Relaxed structures from a DFT study of SiCl4 adsorbed on Si-terminated Mo5Si3(110)

They can include metastable forms and reference structures, such as a clean host or a free molecule. Learned potentials proposed many of the starting structures, and made any amorphous part.

A slab (Cl4Mo30Si25), relaxed in rev-vdW-DF2 with the first 21 atoms held:
59
Lattice="10.0396 0 0 -0.743 10.012 0 0 0 25" pbc="T T F"
Si 9.141 0.834 6
Si 7.344 2.503 6
Si 5.547 4.172 6
Si 3.75 5.84 6
Si 1.953 7.509 6
Si 0.156 9.178 6
Mo 6.842 0.161 7.01
Mo 1.4 1.508 7.01
Mo 3.248 3.498 7.01
Mo 7.846 4.845 7.01
Mo -0.346 6.835 7.01
Mo 4.251 8.183 7.01
Si 4.121 0.834 7.129
Si 0.527 4.172 7.129
Si 6.973 7.509 7.129
Mo 8.93 2.409 8.058
Mo 5.758 2.597 8.058
Mo 5.335 5.746 8.058
Mo 2.164 5.935 8.058
Mo 1.741 9.083 8.058
Mo 8.61 9.272 8.058
Mo 5.002 0.016 9.432
Si 0.777 0.835 9.377
Si 7.466 0.832 9.376
Mo 3.241 1.652 9.433
Mo 1.409 3.354 9.433
Si 3.873 4.17 9.377
Si 7.22 4.175 9.376
Mo -0.353 4.989 9.433
Mo 7.854 6.691 9.432
Si 0.278 7.507 9.377
Si 3.629 7.509 9.376
Mo 6.092 8.327 9.432
Mo 8.948 2.43 10.719
Mo 5.743 2.578 10.723
Mo 5.353 5.763 10.726
Mo 2.146 5.915 10.723
Mo 1.759 9.1 10.722
Mo 8.594 9.255 10.725
Mo 6.843 0.16 11.734
Mo 1.402 1.509 11.737
Mo 3.246 3.496 11.736
Mo 7.849 4.846 11.733
Mo -0.347 6.834 11.735
Mo 4.252 8.183 11.732
Si 4.121 0.834 11.849
Si 6.974 7.509 11.847
Si 0.527 4.172 11.854
Si 9.143 0.842 12.748
Si 7.348 2.504 12.755
Si 5.546 4.167 12.753
Si 3.749 5.84 12.754
Si 1.954 7.507 12.755
Si 0.16 9.178 12.753
Cl 5.056 9.427 15.548
Cl 6.576 6.466 15.586
Cl 8.319 9.231 16.169
Si 6.517 8.317 16.435
Cl 6.13 8.145 18.425

A slab (Cl4Mo30Si25), relaxed in rev-vdW-DF2 with the first 21 atoms held:
59
Lattice="10.0396 0 0 -0.743 10.012 0 0 0 25" pbc="T T F"
Si 9.141 0.834 6
Si 7.344 2.503 6
Si 5.547 4.172 6
Si 3.75 5.84 6
Si 1.953 7.509 6
Si 0.156 9.178 6
Mo 6.842 0.161 7.01
Mo 1.4 1.508 7.01
Mo 3.248 3.498 7.01
Mo 7.846 4.845 7.01
Mo -0.346 6.835 7.01
Mo 4.251 8.183 7.01
Si 4.121 0.834 7.129
Si 0.527 4.172 7.129
Si 6.973 7.509 7.129
Mo 8.93 2.409 8.058
Mo 5.758 2.597 8.058
Mo 5.335 5.746 8.058
Mo 2.164 5.935 8.058
Mo 1.741 9.083 8.058
Mo 8.61 9.272 8.058
Mo 5.002 0.016 9.432
Si 0.777 0.835 9.377
Si 7.466 0.832 9.376
Mo 3.24 1.653 9.433
Mo 1.408 3.354 9.433
Si 3.873 4.17 9.377
Si 7.22 4.175 9.376
Mo -0.354 4.99 9.433
Mo 7.854 6.691 9.432
Si 0.278 7.508 9.377
Si 3.629 7.509 9.376
Mo 6.092 8.327 9.432
Mo 8.947 2.43 10.719
Mo 5.743 2.578 10.723
Mo 5.352 5.763 10.726
Mo 2.146 5.914 10.722
Mo 1.759 9.1 10.723
Mo 8.594 9.254 10.725
Mo 6.842 0.16 11.733
Mo 1.402 1.509 11.737
Mo 3.245 3.496 11.736
Mo 7.848 4.846 11.734
Mo -0.347 6.834 11.735
Mo 4.252 8.183 11.732
Si 4.12 0.835 11.848
Si 6.973 7.509 11.848
Si 0.526 4.172 11.854
Si 9.142 0.841 12.747
Si 7.347 2.504 12.755
Si 5.545 4.167 12.753
Si 3.747 5.839 12.753
Si 1.953 7.506 12.754
Si 0.159 9.178 12.754
Cl 4.931 9.449 15.534
Cl 6.458 6.49 15.604
Cl 8.195 9.264 16.159
Si 6.394 8.35 16.433
Cl 6.004 8.199 18.425

A slab (Cl4Mo30Si25), relaxed in rev-vdW-DF2 with the first 21 atoms held:
59
Lattice="10.0396 0 0 -0.743 10.012 0 0 0 25" pbc="T T F"
Si 9.141 0.834 6
Si 7.344 2.503 6
Si 5.547 4.172 6
Si 3.75 5.84 6
Si 1.953 7.509 6
Si 0.156 9.178 6
Mo 6.842 0.161 7.01
Mo 1.4 1.508 7.01
Mo 3.248 3.498 7.01
Mo 7.846 4.845 7.01
Mo -0.346 6.835 7.01
Mo 4.251 8.183 7.01
Si 4.121 0.834 7.129
Si 0.527 4.172 7.129
Si 6.973 7.509 7.129
Mo 8.93 2.409 8.058
Mo 5.758 2.597 8.058
Mo 5.335 5.746 8.058
Mo 2.164 5.935 8.058
Mo 1.741 9.083 8.058
Mo 8.61 9.272 8.058
Mo 5.002 0.017 9.432
Si 0.778 0.834 9.376
Si 7.466 0.833 9.376
Mo 3.24 1.653 9.432
Mo 1.408 3.354 9.433
Si 3.872 4.17 9.377
Si 7.221 4.174 9.377
Mo -0.354 4.99 9.433
Mo 7.854 6.691 9.432
Si 0.278 7.508 9.377
Si 3.626 7.511 9.376
Mo 6.091 8.326 9.432
Mo 8.95 2.428 10.719
Mo 5.742 2.58 10.725
Mo 5.351 5.764 10.723
Mo 2.145 5.915 10.722
Mo 1.757 9.101 10.726
Mo 8.592 9.255 10.724
Mo 6.842 0.16 11.732
Mo 1.401 1.51 11.734
Mo 3.247 3.496 11.735
Mo 7.847 4.846 11.737
Mo -0.348 6.832 11.736
Mo 4.252 8.183 11.732
Si 4.121 0.835 11.848
Si 6.974 7.507 11.847
Si 0.528 4.171 11.854
Si 7.351 2.504 12.746
Si 9.142 0.838 12.755
Si 5.547 4.174 12.756
Si 3.747 5.84 12.754
Si 1.952 7.506 12.753
Si 0.153 9.176 12.755
Cl 5.539 8.876 15.517
Cl 3.254 0.248 15.581
Cl 5.936 2.1 16.212
Si 5.105 0.253 16.433
Cl 4.205 9.821 18.413

A slab (Cl4Mo30Si25), relaxed in rev-vdW-DF2 with the first 21 atoms held:
59
Lattice="10.0396 0 0 -0.743 10.012 0 0 0 25" pbc="T T F"
Si 9.141 0.834 6
Si 7.344 2.503 6
Si 5.547 4.172 6
Si 3.75 5.84 6
Si 1.953 7.509 6
Si 0.156 9.178 6
Mo 6.842 0.161 7.01
Mo 1.4 1.508 7.01
Mo 3.248 3.498 7.01
Mo 7.846 4.845 7.01
Mo -0.346 6.835 7.01
Mo 4.251 8.183 7.01
Si 4.121 0.834 7.129
Si 0.527 4.172 7.129
Si 6.973 7.509 7.129
Mo 8.93 2.409 8.058
Mo 5.758 2.597 8.058
Mo 5.335 5.746 8.058
Mo 2.164 5.935 8.058
Mo 1.741 9.083 8.058
Mo 8.61 9.272 8.058
Mo 5.003 0.017 9.432
Si 0.777 0.835 9.376
Si 7.466 0.833 9.377
Mo 3.241 1.652 9.432
Mo 1.408 3.353 9.432
Si 3.872 4.17 9.376
Si 7.222 4.173 9.377
Mo -0.354 4.99 9.433
Mo 7.854 6.691 9.433
Si 0.279 7.507 9.377
Si 3.626 7.512 9.376
Mo 6.092 8.327 9.433
Mo 8.947 2.426 10.723
Mo 5.743 2.58 10.725
Mo 5.353 5.767 10.719
Mo 2.148 5.916 10.723
Mo 1.758 9.101 10.726
Mo 8.591 9.252 10.722
Mo 6.841 0.159 11.735
Mo 1.4 1.508 11.732
Mo 3.248 3.497 11.733
Mo 7.847 4.846 11.737
Mo -0.349 6.833 11.736
Mo 4.254 8.184 11.734
Si 4.122 0.834 11.848
Si 0.526 4.173 11.847
Si 6.972 7.51 11.854
Si 5.547 4.178 12.747
Si 9.141 0.832 12.755
Si 7.347 2.503 12.755
Si 3.753 5.841 12.755
Si 1.951 7.505 12.754
Si 0.153 9.177 12.753
Cl 2.051 2.815 15.539
Cl 2.857 9.879 15.588
Cl 5.313 2.648 16.181
Si 3.517 1.718 16.435
Cl 3.116 1.544 18.422
